Relaxed structures: Sb(0001) on NaTaO3(001) (orthorhombic perovskite structure)

The metal film is strained to fit the substrate, and the learned potential PET-MAD placed it. DFT then relaxed the substrate's upper half and the film's two nearest planes, with the rest of the film rigid.

The interface (24 Na, 72 O, 48 Sb and 24 Ta atoms), relaxed in r2SCAN+rVV10:
168
Lattice="0 7.7425 0 -16.5114 0 0 0 0 33.1833" pbc="T T F"
O -14.841 0.068 5.5
O -9.337 0.068 5.5
O -3.833 0.068 5.5
O -14.841 3.806 5.5
O -9.337 3.806 5.5
O -3.833 3.806 5.5
Na -13.627 5.808 6.002
Na -8.124 5.808 6.002
Na -2.62 5.808 6.002
O -11.215 5.808 6.092
O -5.712 5.808 6.092
O -0.208 5.808 6.092
Na -13.63 1.936 6.284
Na -8.126 1.936 6.284
Na -2.622 1.936 6.284
O -11.237 1.937 6.453
O -5.733 1.937 6.453
O -0.23 1.937 6.453
Ta -16.292 3.908 6.546
Ta -10.788 3.908 6.546
Ta -5.284 3.908 6.546
Ta -16.292 7.707 6.546
Ta -10.788 7.707 6.546
Ta -5.285 7.707 6.546
O -12.699 4.049 7.518
O -7.195 4.049 7.518
O -1.692 4.049 7.518
O -12.699 7.566 7.518
O -7.195 7.566 7.518
O -1.692 7.566 7.518
O -15.465 4.083 8.182
O -9.961 4.083 8.182
O -4.457 4.083 8.182
O -15.465 7.533 8.182
O -9.961 7.533 8.182
O -4.457 7.533 8.182
O -13.899 1.936 8.829
O -8.395 1.936 8.829
O -2.891 1.936 8.829
Ta -13.615 0.017 9.145
Ta -8.111 0.017 9.145
Ta -2.607 0.017 9.145
Ta -13.614 3.856 9.145
Ta -8.111 3.856 9.145
Ta -2.607 3.856 9.145
Na -16.257 1.936 9.333
Na -10.753 1.936 9.333
Na -5.249 1.936 9.333
Na -11.016 5.808 9.321
Na -5.513 5.808 9.321
Na -0.009 5.808 9.321
O -13.703 5.807 9.508
O -8.199 5.807 9.508
O -2.695 5.807 9.508
O -12.169 0.29 10.346
O -6.666 0.29 10.346
O -1.162 0.29 10.346
O -12.169 3.581 10.346
O -6.666 3.581 10.346
O -1.162 3.581 10.346
O -14.902 0.226 10.833
O -9.399 0.236 10.832
O -3.894 0.225 10.832
O -14.902 3.648 10.832
O -9.399 3.637 10.833
O -3.894 3.647 10.832
O -10.992 5.808 11.642
O -5.519 5.808 11.642
O -0.015 5.809 11.644
Na -13.523 1.938 11.83
Na -8 1.937 11.804
Na -2.506 1.937 11.811
Na -13.748 5.809 11.8
Na -8.23 5.807 11.807
Na -2.725 5.81 11.81
Ta -16.379 0.011 12.003
Ta -10.874 0.013 12.003
Ta -5.368 0.009 12.005
Ta -16.378 3.863 12.002
Ta -10.875 3.861 12.003
Ta -5.367 3.865 12.005
O -11.155 1.937 12.279
O -5.618 1.937 12.282
O -0.119 1.937 12.279
O -7.227 4.04 12.964
O -1.726 4.043 12.963
O -12.727 4.084 12.968
O -12.725 7.532 12.971
O -7.23 7.576 12.96
O -1.724 7.574 12.967
O -9.988 4.031 13.648
O -15.49 4.059 13.643
O -4.481 4.063 13.647
O -15.489 7.56 13.645
O -9.99 7.587 13.65
O -4.48 7.555 13.646
O -14.005 1.938 14.611
Ta -13.573 3.907 14.593
Ta -8.073 3.904 14.592
Ta -2.564 3.898 14.596
Ta -13.575 7.711 14.592
Ta -8.071 7.714 14.591
Ta -2.563 7.721 14.599
O -8.502 1.938 14.69
O -3.037 1.939 14.672
Na -16.385 1.941 14.896
Na -10.902 1.938 14.89
Na -5.412 1.94 14.881
O -13.986 5.81 15.04
O -8.494 5.809 14.976
O -2.937 5.81 15.011
Na -16.414 5.809 15.114
Na -10.907 5.813 15.148
Na -5.386 5.811 15.18
O -6.637 0.049 15.671
O -12.153 0.092 15.685
O -1.128 0.109 15.672
O -12.143 3.792 15.673
O -6.643 3.833 15.682
O -1.127 3.776 15.667
Sb -14.649 1.993 18.364
Sb -10.481 1.978 18.395
Sb -6.367 1.981 18.413
Sb -2.291 1.994 18.383
Sb -12.56 5.858 18.383
Sb -8.451 5.871 18.44
Sb -0.183 5.851 18.412
Sb -4.335 5.857 18.457
Sb -12.571 3.305 19.875
Sb -8.438 3.302 19.937
Sb -0.201 3.297 19.898
Sb -14.626 7.179 19.913
Sb -2.248 7.192 19.914
Sb -4.322 3.297 19.973
Sb -10.522 7.183 19.95
Sb -6.39 7.198 19.958
Sb -12.575 0.944 22.309
Sb -8.447 0.944 22.309
Sb -4.319 0.944 22.309
Sb -0.191 0.944 22.309
Sb -14.639 4.815 22.309
Sb -10.511 4.815 22.309
Sb -6.383 4.815 22.309
Sb -2.255 4.815 22.309
Sb -14.639 2.234 23.819
Sb -10.511 2.234 23.819
Sb -6.383 2.234 23.819
Sb -2.255 2.234 23.819
Sb -12.575 6.106 23.819
Sb -8.447 6.106 23.819
Sb -4.319 6.106 23.819
Sb -0.191 6.106 23.819
Sb -12.575 3.525 26.09
Sb -8.447 3.525 26.09
Sb -4.319 3.525 26.09
Sb -0.191 3.525 26.09
Sb -14.639 7.396 26.09
Sb -10.511 7.396 26.09
Sb -6.383 7.396 26.09
Sb -2.255 7.396 26.09
Sb -12.575 0.944 27.601
Sb -8.447 0.944 27.601
Sb -4.319 0.944 27.601
Sb -0.191 0.944 27.601
Sb -14.639 4.815 27.601
Sb -10.511 4.815 27.601
Sb -6.383 4.815 27.601
Sb -2.255 4.815 27.601

The strained film alone (48 Sb atoms), relaxed in r2SCAN+rVV10:
48
Lattice="0 7.7425 0 -16.5114 0 0 0 0 33.1833" pbc="T T F"
Sb -14.649 1.993 18.364
Sb -10.481 1.978 18.395
Sb -6.367 1.981 18.413
Sb -2.291 1.994 18.383
Sb -12.56 5.858 18.383
Sb -8.451 5.871 18.44
Sb -0.183 5.851 18.412
Sb -4.335 5.857 18.457
Sb -12.571 3.305 19.875
Sb -8.438 3.302 19.937
Sb -0.201 3.297 19.898
Sb -14.626 7.179 19.913
Sb -2.248 7.192 19.914
Sb -4.322 3.297 19.973
Sb -10.522 7.183 19.95
Sb -6.39 7.198 19.958
Sb -12.575 0.944 22.309
Sb -8.447 0.944 22.309
Sb -4.319 0.944 22.309
Sb -0.191 0.944 22.309
Sb -14.639 4.815 22.309
Sb -10.511 4.815 22.309
Sb -6.383 4.815 22.309
Sb -2.255 4.815 22.309
Sb -14.639 2.234 23.819
Sb -10.511 2.234 23.819
Sb -6.383 2.234 23.819
Sb -2.255 2.234 23.819
Sb -12.575 6.106 23.819
Sb -8.447 6.106 23.819
Sb -4.319 6.106 23.819
Sb -0.191 6.106 23.819
Sb -12.575 3.525 26.09
Sb -8.447 3.525 26.09
Sb -4.319 3.525 26.09
Sb -0.191 3.525 26.09
Sb -14.639 7.396 26.09
Sb -10.511 7.396 26.09
Sb -6.383 7.396 26.09
Sb -2.255 7.396 26.09
Sb -12.575 0.944 27.601
Sb -8.447 0.944 27.601
Sb -4.319 0.944 27.601
Sb -0.191 0.944 27.601
Sb -14.639 4.815 27.601
Sb -10.511 4.815 27.601
Sb -6.383 4.815 27.601
Sb -2.255 4.815 27.601

The substrate's slab alone (24 Na, 72 O and 24 Ta atoms), relaxed in r2SCAN+rVV10:
120
Lattice="0 7.7425 0 -16.5114 0 0 0 0 33.1833" pbc="T T F"
O -14.841 0.068 5.5
O -9.337 0.068 5.5
O -3.833 0.068 5.5
O -14.841 3.806 5.5
O -9.337 3.806 5.5
O -3.833 3.806 5.5
Na -13.627 5.808 6.002
Na -8.124 5.808 6.002
Na -2.62 5.808 6.002
O -11.215 5.808 6.092
O -5.712 5.808 6.092
O -0.208 5.808 6.092
Na -13.63 1.936 6.284
Na -8.126 1.936 6.284
Na -2.622 1.936 6.284
O -11.237 1.937 6.453
O -5.733 1.937 6.453
O -0.23 1.937 6.453
Ta -16.292 3.908 6.546
Ta -10.788 3.908 6.546
Ta -5.284 3.908 6.546
Ta -16.292 7.707 6.546
Ta -10.788 7.707 6.546
Ta -5.285 7.707 6.546
O -12.699 4.049 7.518
O -7.195 4.049 7.518
O -1.692 4.049 7.518
O -12.699 7.566 7.518
O -7.195 7.566 7.518
O -1.692 7.566 7.518
O -15.465 4.083 8.182
O -9.961 4.083 8.182
O -4.457 4.083 8.182
O -15.465 7.533 8.182
O -9.961 7.533 8.182
O -4.457 7.533 8.182
O -13.899 1.936 8.829
O -8.395 1.936 8.829
O -2.891 1.936 8.829
Ta -13.615 0.017 9.145
Ta -8.111 0.017 9.145
Ta -2.607 0.017 9.145
Ta -13.614 3.856 9.145
Ta -8.111 3.856 9.145
Ta -2.607 3.856 9.145
Na -16.257 1.936 9.333
Na -10.753 1.936 9.333
Na -5.249 1.936 9.333
Na -11.016 5.808 9.321
Na -5.513 5.808 9.321
Na -0.009 5.808 9.321
O -13.703 5.807 9.508
O -8.199 5.807 9.508
O -2.695 5.807 9.508
O -12.169 0.29 10.346
O -6.666 0.29 10.346
O -1.162 0.29 10.346
O -12.169 3.581 10.346
O -6.666 3.581 10.346
O -1.162 3.581 10.346
O -14.902 0.236 10.83
O -9.398 0.236 10.83
O -3.895 0.236 10.83
O -14.902 3.636 10.83
O -9.398 3.636 10.83
O -3.894 3.636 10.83
O -16.507 5.806 11.639
O -11.004 5.806 11.639
O -5.5 5.806 11.639
Na -13.511 1.935 11.806
Na -8.008 1.935 11.806
Na -2.504 1.935 11.806
Na -13.754 5.806 11.805
Na -8.25 5.806 11.805
Na -2.746 5.806 11.805
Ta -16.377 0.009 12.004
Ta -10.873 0.009 12.004
Ta -5.369 0.009 12.004
Ta -16.377 3.861 12.004
Ta -10.873 3.861 12.004
Ta -5.369 3.861 12.004
O -11.14 1.935 12.289
O -5.636 1.935 12.289
O -0.132 1.935 12.289
O -12.732 4.06 12.96
O -7.229 4.06 12.96
O -1.725 4.06 12.96
O -12.732 7.552 12.96
O -7.229 7.552 12.96
O -1.725 7.552 12.96
O -15.48 4.051 13.641
O -9.977 4.051 13.641
O -4.473 4.051 13.641
O -15.48 7.561 13.641
O -9.977 7.561 13.641
O -4.473 7.561 13.641
Ta -13.562 3.904 14.597
Ta -8.059 3.904 14.597
Ta -2.555 3.904 14.597
Ta -13.562 7.708 14.597
Ta -8.059 7.708 14.597
Ta -2.555 7.708 14.597
O -14.017 1.935 14.695
O -8.513 1.935 14.695
O -3.009 1.935 14.695
Na -16.405 1.935 14.867
Na -10.901 1.935 14.867
Na -5.397 1.935 14.867
O -13.981 5.806 15.042
O -8.478 5.806 15.042
O -2.974 5.806 15.042
Na -16.404 5.806 15.151
Na -10.9 5.806 15.151
Na -5.396 5.806 15.151
O -12.116 0.067 15.649
O -6.613 0.067 15.649
O -1.109 0.067 15.649
O -12.116 3.802 15.649
O -6.613 3.802 15.649
O -1.109 3.802 15.649

The strained film alone (48 Sb atoms), relaxed in r2SCAN+rVV10:
48
Lattice="0 7.7425 0 -16.5114 0 0 0 0 33.1833" pbc="T T F"
Sb -14.591 1.948 17.299
Sb -10.463 1.948 17.299
Sb -6.335 1.948 17.299
Sb -2.208 1.948 17.299
Sb -12.527 5.819 17.299
Sb -8.399 5.819 17.299
Sb -4.272 5.819 17.299
Sb -0.144 5.819 17.299
Sb -12.527 3.27 18.818
Sb -8.399 3.27 18.818
Sb -4.272 3.27 18.818
Sb -0.144 3.27 18.818
Sb -14.591 7.141 18.818
Sb -10.463 7.141 18.818
Sb -6.336 7.141 18.818
Sb -2.208 7.141 18.818
Sb -12.527 0.893 21.177
Sb -8.399 0.893 21.177
Sb -4.271 0.893 21.177
Sb -0.143 0.893 21.177
Sb -14.591 4.765 21.177
Sb -10.463 4.765 21.177
Sb -6.335 4.765 21.177
Sb -2.207 4.765 21.177
Sb -14.591 2.184 22.687
Sb -10.463 2.184 22.687
Sb -6.335 2.184 22.687
Sb -2.207 2.184 22.687
Sb -12.527 6.055 22.687
Sb -8.399 6.055 22.687
Sb -4.271 6.055 22.687
Sb -0.143 6.055 22.687
Sb -12.527 3.474 24.959
Sb -8.399 3.474 24.959
Sb -4.271 3.474 24.959
Sb -0.143 3.474 24.959
Sb -14.591 7.345 24.959
Sb -10.463 7.345 24.959
Sb -6.335 7.345 24.959
Sb -2.207 7.345 24.959
Sb -12.527 0.893 26.469
Sb -8.399 0.893 26.469
Sb -4.271 0.893 26.469
Sb -0.143 0.893 26.469
Sb -14.591 4.765 26.469
Sb -10.463 4.765 26.469
Sb -6.335 4.765 26.469
Sb -2.207 4.765 26.469
